Relaxed crystal structures

GeO2 (P41212), relaxed in PBE:
{"group": "P4_12_12", "cell": {"a": 5.097, "c": 7.305}, "sites": [["Ge", "4a", 0.3182, 0.3182, 0], ["O", "8b", 0.228, 0.1563, 0.2044]]}

GeO2 (P42/mnm), relaxed in PBE:
{"group": "P4_2/mnm", "cell": {"a": 4.487, "c": 2.905}, "sites": [["Ge", "2a", 0, 0, 0], ["O", "4f", 0.3071, 0.3071, 0]]}

GeO2 (I-4), relaxed in PBE:
{"group": "I-4", "cell": {"a": 7.838, "c": 11.892}, "sites": [["Ge", "2a", 0, 0, 0], ["Ge", "8g", 0.059, 0.3184, 0.1618], ["O", "8g", 0.1238, 0.144, 0.08], ["O", "4f", 0, 0.5, 0.0786], ["O", "8g", 0.2335, 0.3803, 0.2499]]}

GeO2 (I213), relaxed in PBE:
{"group": "I2_13", "cell": {"a": 9.233}, "sites": [["Ge", "12b", 0.2163, 0, 0.25], ["O", "24c", 0.3303, 0.0931, 0.1278]]}

GeO2 (P-3m1), relaxed in PBE:
{"group": "P-3m1", "cell": {"a": 2.904, "c": 5.617}, "sites": [["Ge", "1a", 0, 0, 0], ["O", "2d", "1/3", "2/3", 0.1737]]}
